Relaxed crystal structures

AlSiP3 (Pnma), relaxed in r2SCAN:
{"group": "Pnma", "cell": {"a": 6.108, "b": 9.955, "c": 6.11}, "sites": [["Al", "4a", 0, 0, 0], ["Si", "4c", 0.3488, 0.25, 0.9357], ["P", "4c", 0.9795, 0.25, 0.9042], ["P", "8d", 0.3848, 0.0491, 0.1094]]}

LiLaP2 (P21/m), relaxed in r2SCAN:
{"group": "P2_1/m", "cell": {"a": 5.644, "b": 5.562, "c": 10.501, "beta": 91.41}, "sites": [["La", "2e", 0.9889, 0.25, 0.244], ["La", "2e", 0.4895, 0.75, 0.2243], ["Li", "4f", 0.2544, 0.0002, 0.4999], ["P", "4f", 0.1921, 0.0474, 0.0051], ["P", "2e", 0.4928, 0.25, 0.3449], ["P", "2e", 0.9939, 0.75, 0.3494]]}

LiLaP2 (P21/m), relaxed in r2SCAN:
{"group": "P2_1/m", "cell": {"a": 3.984, "b": 3.839, "c": 10.619, "beta": 91.98}, "sites": [["La", "2e", 0.7286, 0.25, 0.2327], ["Li", "2e", 0.2494, 0.25, 0.5005], ["P", "2e", 0.1734, 0.25, 0.0063], ["P", "2e", 0.2368, 0.75, 0.3477]]}

LaSiP3 (P21), relaxed in r2SCAN:
{"group": "P2_1", "cell": {"a": 5.978, "b": 5.79, "c": 12.808, "beta": 91.56}, "sites": [["La", "2a", 0.9841, 0.25, 0.1983], ["La", "2a", 0.4844, 0.7506, 0.1809], ["P", "2a", 0.1818, 0.057, 0.0047], ["P", "2a", 0.1804, 0.4499, 0.0051], ["P", "2a", 0.4833, 0.2479, 0.2535], ["P", "2a", 0.9944, 0.7486, 0.2533], ["Si", "2a", 0.5791, 0.3286, 0.4168], ["Si", "2a", 0.9094, 0.8268, 0.4142], ["P", "2a", 0.5536, 0.7164, 0.427], ["P", "2a", 0.9347, 0.2138, 0.4332]]}

AlSi2P5 (Cc), relaxed in r2SCAN:
{"group": "Cc", "cell": {"a": 15.681, "b": 5.933, "c": 5.826, "beta": 91.08}, "sites": [["Al", "4a", 0, 0.7494, 0], ["Si", "4a", 0.1857, 0.2552, -0.0015], ["Si", "4a", 0.3434, 0.3081, 0.4939], ["P", "4a", 0.0427, 0.8585, 0.3923], ["P", "4a", 0.9655, 0.6457, 0.6068], ["P", "4a", 0.1475, 0.3643, 0.3865], ["P", "4a", 0.2216, 0.1432, 0.609], ["P", "4a", 0.339, 0.3307, 0.1044]]}

AlSi2P5 (P21), relaxed in r2SCAN:
{"group": "P2_1", "cell": {"a": 5.928, "b": 5.821, "c": 8.377, "beta": 110.63}, "sites": [["Al", "2a", 0.405, 0, 0.3131], ["Si", "2a", 0.097, -0.0023, 0.6841], ["Si", "2a", 0.3069, 0.4939, -0.0011], ["P", "2a", 0.2617, 0.6043, 0.2428], ["P", "2a", 0.0253, 0.6125, 0.7546], ["P", "2a", 0.5617, 0.3917, 0.3906], ["P", "2a", 0.1591, 0.3865, 0.602], ["P", "2a", 0.326, 0.1045, 0.9897]]}

AlSi2P5 (Pmmn), relaxed in r2SCAN:
{"group": "Pmmn", "origin": 2, "cell": {"a": 3.538, "b": 16.717, "c": 5.431}, "sites": [["Al", "2a", 0.25, 0.25, 0.6585], ["P", "2b", 0.25, 0.75, 0.0555], ["P", "4e", 0.25, 0.1279, 0.4419], ["Si", "4e", 0.25, 0.8617, 0.8105], ["P", "4e", 0.25, 0.9663, 0.0896]]}

AlSi2P5 (Cmc21), relaxed in r2SCAN:
{"group": "Cmc2_1", "cell": {"a": 15.869, "b": 5.829, "c": 5.796}, "sites": [["Al", "4a", 0, 0.303, 0.5], ["Si", "8b", 0.1578, 0.2427, 0.0115], ["P", "8b", 0.1253, 0.1395, 0.6275], ["P", "8b", 0.1985, 0.3607, 0.4065], ["P", "4a", 0, 0.3126, 0.0991]]}

AlSi2P5 (Cm), relaxed in r2SCAN:
{"group": "Cm", "cell": {"a": 5.93, "b": 15.702, "c": 5.815, "beta": 89.68}, "sites": [["Al", "4b", 0.249, 0.1559, 0], ["Si", "4b", 0.7481, 0.1588, 0.5038], ["Si", "2a", 0.3021, 0, 0.4914], ["Si", "2a", 0.6867, 0, 1.0024], ["P", "4b", 0.137, 0.1219, 0.6069], ["P", "4b", 0.8496, 0.1223, 0.1146], ["P", "4b", 0.3607, 0.1988, 0.3958], ["P", "4b", 0.6374, 0.1956, 0.8873], ["P", "2a", 0.3261, 0, 0.1059], ["P", "2a", 0.6646, 0, 0.6078]]}
